Relaxed structures from a DFT study of the reaction AsH3(g) → AsH2* + H* (dissociative adsorption) at the two atoms of one dimer (bare Ge and bare Ge) on clean Si0.75Ge0.25(001)-2×1, strained to the lattice of Si (−1.0%)

They can include metastable forms and reference structures, such as a clean host or a free molecule. Learned potentials proposed many of the starting structures, and made any amorphous part.

A slab (Ge29H32Si83), relaxed in r2SCAN+rVV10 with the first 64 atoms held:
144
Lattice="15.3748 0 0 0 15.3748 0 0 0 22.5" pbc="T T F"
H 1.922 0.796 6.033
H 5.766 0.796 6.033
H 9.609 0.796 6.033
H 13.453 0.758 6
H 1.922 3.047 6.033
H 5.766 3.047 6.033
H 9.609 3.047 6.033
H 13.453 3.085 6
H 1.922 4.64 6.033
H 5.766 4.64 6.033
H 9.609 4.602 6
H 13.453 4.602 6
H 1.922 6.891 6.033
H 5.766 6.891 6.033
H 9.609 6.929 6
H 13.453 6.929 6
H 1.922 8.446 6
H 5.766 8.483 6.033
H 9.609 8.483 6.033
H 13.453 8.483 6.033
H 5.766 10.735 6.033
H 9.609 10.735 6.033
H 13.453 10.735 6.033
H 1.922 10.773 6
H 1.922 12.327 6.033
H 5.766 12.327 6.033
H 9.609 12.327 6.033
H 13.453 12.327 6.033
H 1.922 14.579 6.033
H 5.766 14.579 6.033
H 9.609 14.579 6.033
H 13.453 14.579 6.033
Si 1.922 1.922 7.009
Si 5.766 1.922 7.009
Si 9.609 1.922 7.009
Ge 13.453 1.922 7.009
Si 1.922 5.766 7.009
Si 5.766 5.766 7.009
Ge 9.609 5.766 7.009
Ge 13.453 5.766 7.009
Ge 1.922 9.609 7.009
Si 5.766 9.609 7.009
Si 9.609 9.609 7.009
Si 13.453 9.609 7.009
Si 1.922 13.453 7.009
Si 5.766 13.453 7.009
Si 9.609 13.453 7.009
Si 13.453 13.453 7.009
Si 0 1.922 8.391
Ge 3.844 1.922 8.391
Si 7.687 1.922 8.391
Si 11.531 1.922 8.391
Ge 0 5.766 8.391
Si 3.844 5.766 8.391
Si 7.687 5.766 8.391
Si 11.531 5.766 8.391
Si 0 9.609 8.391
Si 3.844 9.609 8.391
Si 7.687 9.609 8.391
Si 11.531 9.609 8.391
Ge 0 13.453 8.391
Ge 3.844 13.453 8.391
Si 7.687 13.453 8.391
Si 11.531 13.453 8.391
Si 7.608 3.849 9.741
Si 11.56 3.844 9.741
Si 7.656 11.528 9.743
Si 11.533 11.528 9.74
Si 7.675 0.002 9.76
Ge 11.588 0 9.794
Si 15.359 0.025 9.774
Si 15.323 3.816 9.774
Si 3.841 3.867 9.768
Si 0.022 7.715 9.764
Si 3.896 7.692 9.75
Ge 7.674 7.684 9.797
Ge 11.579 7.687 9.786
Si 3.839 11.51 9.762
Si 15.347 11.507 9.764
Ge 3.907 15.371 9.841
Si 1.964 7.696 11.045
Si 9.591 11.515 11.035
Si 1.909 0.011 11.08
Si 9.602 0 11.076
Si 1.889 3.839 11.054
Ge 9.576 3.846 11.058
Si 9.638 7.679 11.124
Si 1.901 11.533 11.056
Si 13.511 0.007 11.25
Si 5.725 3.848 11.188
Si 13.426 3.807 11.202
Si 5.754 7.692 11.223
Ge 13.432 11.531 11.227
Ge 5.744 11.558 11.224
Ge 13.531 7.711 11.269
Si 5.84 15.356 11.258
Si 1.911 1.926 12.4
Si 9.596 1.905 12.43
Si 1.912 5.768 12.375
Si 1.921 9.613 12.393
Si 9.635 9.616 12.415
Si 9.594 13.434 12.364
Si 1.922 13.462 12.393
Si 9.636 5.77 12.46
Si 13.413 1.918 12.634
Si 13.5 13.473 12.645
Ge 5.73 1.936 12.65
Ge 13.475 5.71 12.685
Ge 5.726 5.762 12.65
Ge 5.769 9.593 12.698
Si 13.464 9.634 12.711
Si 5.787 13.475 12.687
Si 3.696 1.829 13.943
Si 11.426 1.823 13.925
Si 3.692 5.875 13.937
Si 0.114 9.727 13.944
Si 7.83 9.771 13.949
Si 0.109 13.333 13.933
Si 7.817 13.34 13.923
Si 3.748 13.598 13.91
Ge 11.459 13.559 13.927
Ge 0.049 2.025 13.963
Ge 7.762 2.039 14.029
Si 0.147 5.645 13.954
Ge 7.775 5.653 14.013
Si 11.455 5.853 13.981
Si 3.71 9.463 13.95
Si 11.453 9.502 13.959
Si 10.579 3.841 14.71
Si 2.825 3.853 14.677
Si 0.994 7.693 14.675
Ge 2.872 11.541 14.736
Si 10.534 11.51 14.679
Si 0.981 15.348 14.7
Si 8.7 15.36 14.676
Ge 8.687 7.736 14.813
Si 10.916 0.027 15.417
Si 3.206 7.671 15.416
Si 0.573 11.535 15.432
Si 8.316 11.562 15.425
Ge 3.269 0.006 15.536
Si 0.628 3.868 15.46
Ge 11.071 7.692 15.582
Ge 8.328 3.844 15.672

A slab (Ge29H32Si83), relaxed in r2SCAN+rVV10 with the first 64 atoms held:
144
Lattice="15.3748 0 0 0 15.3748 0 0 0 22.5" pbc="T T F"
H 1.922 0.796 6.033
H 5.766 0.796 6.033
H 9.609 0.796 6.033
H 13.453 0.758 6
H 1.922 3.047 6.033
H 5.766 3.047 6.033
H 9.609 3.047 6.033
H 13.453 3.085 6
H 1.922 4.64 6.033
H 5.766 4.64 6.033
H 9.609 4.602 6
H 13.453 4.602 6
H 1.922 6.891 6.033
H 5.766 6.891 6.033
H 9.609 6.929 6
H 13.453 6.929 6
H 1.922 8.446 6
H 5.766 8.483 6.033
H 9.609 8.483 6.033
H 13.453 8.483 6.033
H 5.766 10.735 6.033
H 9.609 10.735 6.033
H 13.453 10.735 6.033
H 1.922 10.773 6
H 1.922 12.327 6.033
H 5.766 12.327 6.033
H 9.609 12.327 6.033
H 13.453 12.327 6.033
H 1.922 14.579 6.033
H 5.766 14.579 6.033
H 9.609 14.579 6.033
H 13.453 14.579 6.033
Si 1.922 1.922 7.009
Si 5.766 1.922 7.009
Si 9.609 1.922 7.009
Ge 13.453 1.922 7.009
Si 1.922 5.766 7.009
Si 5.766 5.766 7.009
Ge 9.609 5.766 7.009
Ge 13.453 5.766 7.009
Ge 1.922 9.609 7.009
Si 5.766 9.609 7.009
Si 9.609 9.609 7.009
Si 13.453 9.609 7.009
Si 1.922 13.453 7.009
Si 5.766 13.453 7.009
Si 9.609 13.453 7.009
Si 13.453 13.453 7.009
Si 0 1.922 8.391
Ge 3.844 1.922 8.391
Si 7.687 1.922 8.391
Si 11.531 1.922 8.391
Ge 0 5.766 8.391
Si 3.844 5.766 8.391
Si 7.687 5.766 8.391
Si 11.531 5.766 8.391
Si 0 9.609 8.391
Si 3.844 9.609 8.391
Si 7.687 9.609 8.391
Si 11.531 9.609 8.391
Ge 0 13.453 8.391
Ge 3.844 13.453 8.391
Si 7.687 13.453 8.391
Si 11.531 13.453 8.391
Si 7.65 3.849 9.743
Si 11.602 3.846 9.742
Si 7.699 11.528 9.741
Si 11.568 11.529 9.745
Si 7.629 0.002 9.759
Ge 11.548 -0.001 9.794
Si 15.323 0.025 9.779
Si 15.361 3.816 9.774
Si 3.886 3.866 9.767
Si 3.851 7.691 9.75
Ge 7.62 7.684 9.794
Ge 11.529 7.688 9.78
Si 15.352 7.715 9.766
Si 0.012 11.506 9.76
Si 3.887 11.509 9.76
Ge 3.854 15.37 9.847
Si 1.941 3.837 11.045
Si 1.91 7.698 11.048
Si 1.954 11.522 11.042
Si 9.636 11.519 11.046
Ge 9.631 3.855 11.061
Si 9.578 7.692 11.111
Si 1.853 15.37 11.105
Si 9.551 15.371 11.069
Si 5.78 3.847 11.191
Si 13.476 3.809 11.208
Si 5.693 7.688 11.227
Ge 13.487 11.537 11.224
Ge 5.805 11.552 11.223
Si 13.46 0.011 11.252
Ge 13.465 7.714 11.262
Si 5.781 15.351 11.26
Si 1.906 1.933 12.402
Si 9.608 1.901 12.413
Si 1.906 5.765 12.365
Si 1.927 9.617 12.39
Si 9.618 9.614 12.416
Si 1.929 13.426 12.403
Si 9.596 13.442 12.37
Si 9.621 5.792 12.451
Si 13.414 1.923 12.644
Si 13.505 13.479 12.645
Ge 5.728 1.934 12.657
Ge 13.468 5.72 12.687
Ge 5.719 5.755 12.657
Ge 5.764 9.588 12.696
Si 13.462 9.636 12.704
Si 5.792 13.468 12.687
Si 11.425 2.036 13.934
Si 3.693 2.077 13.942
Si 3.678 5.656 13.936
Si 0.142 5.874 13.941
Si 0.111 9.519 13.928
Si 11.442 9.74 13.931
Si 3.761 13.322 13.913
Ge 11.467 13.363 13.926
Si 0.111 13.542 13.944
Si 7.815 13.543 13.938
Ge 0.051 1.83 13.98
Ge 7.781 1.782 13.994
Si 11.434 5.623 13.97
Ge 7.77 5.925 14.013
Si 7.817 9.506 13.971
Si 3.71 9.708 13.958
Si 10.535 0.021 14.681
Si 1.02 3.864 14.715
Si 2.815 7.69 14.67
Si 0.988 11.532 14.696
Si 8.702 11.525 14.653
Ge 2.866 15.368 14.729
Ge 8.716 3.849 14.824
Ge 10.609 7.691 14.807
Si 3.238 3.864 15.435
Si 0.599 7.701 15.395
Si 10.916 11.521 15.42
Si 11.03 3.822 15.458
Ge 3.277 11.536 15.539
Si 0.576 15.33 15.454
Si 8.33 15.304 15.457
Ge 8.24 7.767 15.649

A slab (AsGe29H35Si83), relaxed in r2SCAN+rVV10 with the first 64 atoms held:
148
Lattice="15.3748 0 0 0 15.3748 0 0 0 25" pbc="T T F"
H 1.922 0.796 6.033
H 5.766 0.796 6.033
H 9.609 0.796 6.033
H 13.453 0.758 6
H 1.922 3.047 6.033
H 5.766 3.047 6.033
H 9.609 3.047 6.033
H 13.453 3.085 6
H 1.922 4.64 6.033
H 5.766 4.64 6.033
H 9.609 4.602 6
H 13.453 4.602 6
H 1.922 6.891 6.033
H 5.766 6.891 6.033
H 9.609 6.929 6
H 13.453 6.929 6
H 1.922 8.446 6
H 5.766 8.483 6.033
H 9.609 8.483 6.033
H 13.453 8.483 6.033
H 5.766 10.735 6.033
H 9.609 10.735 6.033
H 13.453 10.735 6.033
H 1.922 10.773 6
H 1.922 12.327 6.033
H 5.766 12.327 6.033
H 9.609 12.327 6.033
H 13.453 12.327 6.033
H 1.922 14.579 6.033
H 5.766 14.579 6.033
H 9.609 14.579 6.033
H 13.453 14.579 6.033
Si 1.922 1.922 7.009
Si 5.766 1.922 7.009
Si 9.609 1.922 7.009
Ge 13.453 1.922 7.009
Si 1.922 5.766 7.009
Si 5.766 5.766 7.009
Ge 9.609 5.766 7.009
Ge 13.453 5.766 7.009
Ge 1.922 9.609 7.009
Si 5.766 9.609 7.009
Si 9.609 9.609 7.009
Si 13.453 9.609 7.009
Si 1.922 13.453 7.009
Si 5.766 13.453 7.009
Si 9.609 13.453 7.009
Si 13.453 13.453 7.009
Si 0 1.922 8.391
Ge 3.844 1.922 8.391
Si 7.687 1.922 8.391
Si 11.531 1.922 8.391
Ge 0 5.766 8.391
Si 3.844 5.766 8.391
Si 7.687 5.766 8.391
Si 11.531 5.766 8.391
Si 0 9.609 8.391
Si 3.844 9.609 8.391
Si 7.687 9.609 8.391
Si 11.531 9.609 8.391
Ge 0 13.453 8.391
Ge 3.844 13.453 8.391
Si 7.687 13.453 8.391
Si 11.531 13.453 8.391
Si 7.608 3.849 9.742
Si 11.559 3.844 9.74
Si 7.654 11.527 9.74
Si 11.532 11.529 9.737
Si 7.671 0.003 9.759
Ge 11.582 0 9.795
Si 15.358 0.025 9.774
Si 15.322 3.816 9.773
Si 3.841 3.866 9.77
Si 0.021 7.714 9.765
Si 3.898 7.692 9.753
Ge 7.67 7.682 9.795
Ge 11.572 7.687 9.788
Si 3.843 11.51 9.762
Si 15.347 11.507 9.761
Ge 3.908 15.371 9.843
Si 1.964 7.698 11.047
Si 1.903 11.531 11.05
Si 9.59 11.513 11.027
Si 1.909 0.008 11.082
Si 9.594 -0.001 11.078
Si 1.888 3.838 11.054
Ge 9.578 3.846 11.058
Si 9.628 7.68 11.126
Si 13.508 0.008 11.246
Si 5.727 3.848 11.191
Si 13.425 3.808 11.2
Si 5.757 7.696 11.228
Ge 13.434 11.53 11.219
Ge 5.747 11.557 11.226
Ge 13.527 7.711 11.267
Si 5.841 15.352 11.264
Si 1.908 1.924 12.401
Si 9.595 1.905 12.428
Si 1.911 5.769 12.375
Si 1.926 9.618 12.393
Si 9.63 9.616 12.403
Si 9.587 13.431 12.35
Si 1.925 13.455 12.39
Si 9.632 5.769 12.459
Si 13.409 1.92 12.631
Si 13.495 13.472 12.635
Ge 5.735 1.934 12.655
Ge 13.471 5.71 12.685
Ge 5.734 5.763 12.653
Ge 5.789 9.597 12.706
Si 13.458 9.635 12.705
Si 5.802 13.47 12.695
Si 3.699 1.826 13.943
Si 11.426 1.825 13.925
Si 3.697 5.871 13.934
Si 3.72 9.467 13.949
Si 11.428 9.522 13.913
Si 0.11 9.73 13.935
Si 0.105 13.336 13.92
Si 7.833 13.319 13.936
Ge 11.432 13.542 13.87
Si 3.752 13.594 13.907
Ge 0.041 2.026 13.965
Ge 7.768 2.032 14.034
Si 0.142 5.649 13.954
Ge 7.782 5.658 14.021
Si 11.451 5.853 13.982
Si 7.849 9.795 13.964
Si 10.571 3.841 14.718
Si 2.83 3.85 14.674
Si 0.991 7.695 14.669
Ge 2.882 11.541 14.748
Si 8.713 15.346 14.663
Si 0.975 15.351 14.691
Ge 8.696 7.749 14.806
Si 10.661 11.514 14.906
Si 10.931 0.007 15.386
Si 3.203 7.672 15.405
Si 0.565 11.538 15.422
Ge 3.258 0.003 15.53
Si 0.632 3.87 15.455
Ge 11.078 7.712 15.545
Si 8.313 11.563 15.493
Ge 8.318 3.843 15.674
H 13.422 11.567 16.768
As 11.922 11.569 16.974
H 11.737 12.764 17.86
H 11.752 10.45 17.957

A slab (AsGe29H35Si83), relaxed in r2SCAN+rVV10 with the first 64 atoms held:
148
Lattice="15.3748 0 0 0 15.3748 0 0 0 25" pbc="T T F"
H 1.922 0.796 6.033
H 5.766 0.796 6.033
H 9.609 0.796 6.033
H 13.453 0.758 6
H 1.922 3.047 6.033
H 5.766 3.047 6.033
H 9.609 3.047 6.033
H 13.453 3.085 6
H 1.922 4.64 6.033
H 5.766 4.64 6.033
H 9.609 4.602 6
H 13.453 4.602 6
H 1.922 6.891 6.033
H 5.766 6.891 6.033
H 9.609 6.929 6
H 13.453 6.929 6
H 1.922 8.446 6
H 5.766 8.483 6.033
H 9.609 8.483 6.033
H 13.453 8.483 6.033
H 5.766 10.735 6.033
H 9.609 10.735 6.033
H 13.453 10.735 6.033
H 1.922 10.773 6
H 1.922 12.327 6.033
H 5.766 12.327 6.033
H 9.609 12.327 6.033
H 13.453 12.327 6.033
H 1.922 14.579 6.033
H 5.766 14.579 6.033
H 9.609 14.579 6.033
H 13.453 14.579 6.033
Si 1.922 1.922 7.009
Si 5.766 1.922 7.009
Si 9.609 1.922 7.009
Ge 13.453 1.922 7.009
Si 1.922 5.766 7.009
Si 5.766 5.766 7.009
Ge 9.609 5.766 7.009
Ge 13.453 5.766 7.009
Ge 1.922 9.609 7.009
Si 5.766 9.609 7.009
Si 9.609 9.609 7.009
Si 13.453 9.609 7.009
Si 1.922 13.453 7.009
Si 5.766 13.453 7.009
Si 9.609 13.453 7.009
Si 13.453 13.453 7.009
Si 0 1.922 8.391
Ge 3.844 1.922 8.391
Si 7.687 1.922 8.391
Si 11.531 1.922 8.391
Ge 0 5.766 8.391
Si 3.844 5.766 8.391
Si 7.687 5.766 8.391
Si 11.531 5.766 8.391
Si 0 9.609 8.391
Si 3.844 9.609 8.391
Si 7.687 9.609 8.391
Si 11.531 9.609 8.391
Ge 0 13.453 8.391
Ge 3.844 13.453 8.391
Si 7.687 13.453 8.391
Si 11.531 13.453 8.391
Si 7.61 3.849 9.742
Si 11.562 3.842 9.738
Si 3.895 7.691 9.748
Si 7.661 11.528 9.744
Si 11.535 11.531 9.738
Si 7.675 0.001 9.76
Ge 11.585 0 9.795
Si 15.356 0.025 9.775
Si 15.32 3.816 9.776
Si 3.839 3.867 9.769
Si 0.018 7.714 9.765
Ge 7.673 7.684 9.795
Ge 11.579 7.687 9.784
Si 3.84 11.51 9.762
Si 15.344 11.506 9.766
Ge 3.907 15.371 9.84
Si 1.962 7.697 11.04
Si 9.6 11.515 11.035
Si 1.908 0.009 11.079
Si 1.886 3.84 11.057
Ge 9.583 3.842 11.055
Si 9.638 7.679 11.119
Si 1.902 11.532 11.055
Si 9.6 15.372 11.082
Si 5.725 3.848 11.185
Si 13.421 3.81 11.206
Si 5.752 7.692 11.219
Ge 13.43 11.529 11.231
Ge 5.745 11.559 11.221
Si 13.507 0.007 11.253
Ge 13.526 7.712 11.271
Si 5.839 15.356 11.258
Si 1.906 1.924 12.4
Si 9.593 1.904 12.43
Si 1.905 5.773 12.375
Si 9.628 5.765 12.443
Si 1.921 9.61 12.391
Si 9.632 9.619 12.401
Si 9.589 13.431 12.368
Si 1.919 13.46 12.391
Si 13.402 1.92 12.638
Ge 5.729 5.761 12.647
Si 13.492 13.474 12.649
Ge 5.729 1.936 12.65
Ge 13.452 5.715 12.693
Ge 5.773 9.593 12.691
Si 13.448 9.632 12.718
Si 5.785 13.475 12.687
Si 3.695 1.826 13.942
Si 11.416 1.825 13.933
Si 3.694 5.872 13.929
Si 3.715 9.467 13.942
Si 0.11 9.729 13.939
Si 7.848 9.755 13.909
Si 0.106 13.335 13.93
Si 7.809 13.339 13.928
Si 3.746 13.599 13.907
Ge 11.452 13.556 13.937
Ge 0.041 2.023 13.964
Ge 7.758 2.038 14.03
Si 0.134 5.653 13.953
Ge 7.797 5.657 13.969
Si 11.424 5.865 13.988
Si 11.432 9.487 13.965
Si 10.559 3.845 14.706
Si 2.825 3.851 14.669
Si 0.982 7.696 14.682
Ge 2.87 11.542 14.73
Si 10.526 11.503 14.674
Si 0.977 15.349 14.7
Si 8.695 15.357 14.68
Ge 8.557 7.742 14.983
Si 10.91 0.026 15.42
Si 0.627 3.871 15.449
Si 3.206 7.672 15.406
Si 0.572 11.536 15.427
Si 8.303 11.541 15.402
Ge 3.265 0.005 15.534
Ge 8.308 3.859 15.65
Ge 11.033 7.691 15.615
H 5.676 7.822 16.832
As 7.169 7.79 17.082
H 7.263 6.61 18.003
H 7.315 8.91 18.07

A slab (AsGe29H35Si83), relaxed in r2SCAN+rVV10 with the first 64 atoms held:
148
Lattice="15.3748 0 0 0 15.3748 0 0 0 25" pbc="T T F"
H 1.922 0.796 6.033
H 5.766 0.796 6.033
H 9.609 0.796 6.033
H 13.453 0.758 6
H 1.922 3.047 6.033
H 5.766 3.047 6.033
H 9.609 3.047 6.033
H 13.453 3.085 6
H 1.922 4.64 6.033
H 5.766 4.64 6.033
H 9.609 4.602 6
H 13.453 4.602 6
H 1.922 6.891 6.033
H 5.766 6.891 6.033
H 9.609 6.929 6
H 13.453 6.929 6
H 1.922 8.446 6
H 5.766 8.483 6.033
H 9.609 8.483 6.033
H 13.453 8.483 6.033
H 5.766 10.735 6.033
H 9.609 10.735 6.033
H 13.453 10.735 6.033
H 1.922 10.773 6
H 1.922 12.327 6.033
H 5.766 12.327 6.033
H 9.609 12.327 6.033
H 13.453 12.327 6.033
H 1.922 14.579 6.033
H 5.766 14.579 6.033
H 9.609 14.579 6.033
H 13.453 14.579 6.033
Si 1.922 1.922 7.009
Si 5.766 1.922 7.009
Si 9.609 1.922 7.009
Ge 13.453 1.922 7.009
Si 1.922 5.766 7.009
Si 5.766 5.766 7.009
Ge 9.609 5.766 7.009
Ge 13.453 5.766 7.009
Ge 1.922 9.609 7.009
Si 5.766 9.609 7.009
Si 9.609 9.609 7.009
Si 13.453 9.609 7.009
Si 1.922 13.453 7.009
Si 5.766 13.453 7.009
Si 9.609 13.453 7.009
Si 13.453 13.453 7.009
Si 0 1.922 8.391
Ge 3.844 1.922 8.391
Si 7.687 1.922 8.391
Si 11.531 1.922 8.391
Ge 0 5.766 8.391
Si 3.844 5.766 8.391
Si 7.687 5.766 8.391
Si 11.531 5.766 8.391
Si 0 9.609 8.391
Si 3.844 9.609 8.391
Si 7.687 9.609 8.391
Si 11.531 9.609 8.391
Ge 0 13.453 8.391
Ge 3.844 13.453 8.391
Si 7.687 13.453 8.391
Si 11.531 13.453 8.391
Si 7.61 3.849 9.742
Si 11.561 3.842 9.738
Si 3.895 7.691 9.749
Si 7.66 11.528 9.744
Si 11.535 11.531 9.737
Si 7.675 0.001 9.76
Ge 11.585 0 9.795
Si 15.356 0.025 9.775
Si 15.321 3.816 9.776
Si 3.839 3.867 9.77
Si 0.019 7.714 9.765
Ge 7.672 7.684 9.795
Ge 11.579 7.687 9.783
Si 3.84 11.51 9.763
Si 15.346 11.507 9.765
Ge 3.907 15.371 9.84
Si 1.962 7.697 11.043
Si 9.6 11.516 11.034
Si 1.908 0.009 11.078
Si 1.887 3.841 11.057
Ge 9.583 3.844 11.055
Si 9.638 7.678 11.117
Si 1.901 11.53 11.057
Si 9.6 15.372 11.082
Si 5.725 3.849 11.188
Si 13.422 3.809 11.204
Si 5.752 7.691 11.221
Ge 13.431 11.531 11.228
Ge 5.745 11.557 11.223
Si 13.507 0.007 11.253
Ge 13.527 7.713 11.269
Si 5.84 15.356 11.259
Si 1.906 1.924 12.4
Si 9.594 1.905 12.43
Si 1.905 5.773 12.377
Si 9.628 5.766 12.444
Si 1.917 9.609 12.396
Si 9.631 9.619 12.399
Si 9.59 13.431 12.368
Si 1.919 13.46 12.391
Si 13.403 1.92 12.636
Si 13.493 13.474 12.648
Ge 5.729 1.937 12.651
Ge 13.454 5.713 12.687
Ge 5.73 5.762 12.652
Ge 5.773 9.591 12.694
Si 13.449 9.633 12.713
Si 5.785 13.475 12.687
Si 3.695 1.827 13.942
Si 11.418 1.826 13.932
Si 3.693 5.873 13.933
Si 3.713 9.464 13.946
Si 0.104 9.728 13.943
Si 7.851 9.752 13.911
Si 0.106 13.336 13.929
Si 7.809 13.339 13.929
Si 3.746 13.598 13.907
Ge 11.453 13.556 13.937
Ge 0.042 2.022 13.964
Ge 7.759 2.038 14.031
Si 0.132 5.652 13.953
Ge 7.801 5.659 13.976
Si 11.43 5.866 13.983
Si 11.434 9.491 13.957
Si 10.565 3.846 14.706
Si 2.822 3.851 14.67
Si 0.974 7.695 14.687
Ge 2.87 11.541 14.73
Si 10.527 11.504 14.673
Si 0.978 15.35 14.7
Si 8.695 15.358 14.681
Ge 8.574 7.745 14.989
Si 10.91 0.027 15.418
Si 0.624 3.87 15.449
Si 3.199 7.672 15.411
Si 0.572 11.537 15.427
Si 8.303 11.54 15.402
Ge 3.266 0.005 15.534
Ge 11.058 7.695 15.608
Ge 8.315 3.858 15.651
H 5.716 7.922 16.879
As 7.204 7.786 17.103
H 7.226 6.539 17.936
H 7.425 8.817 18.17
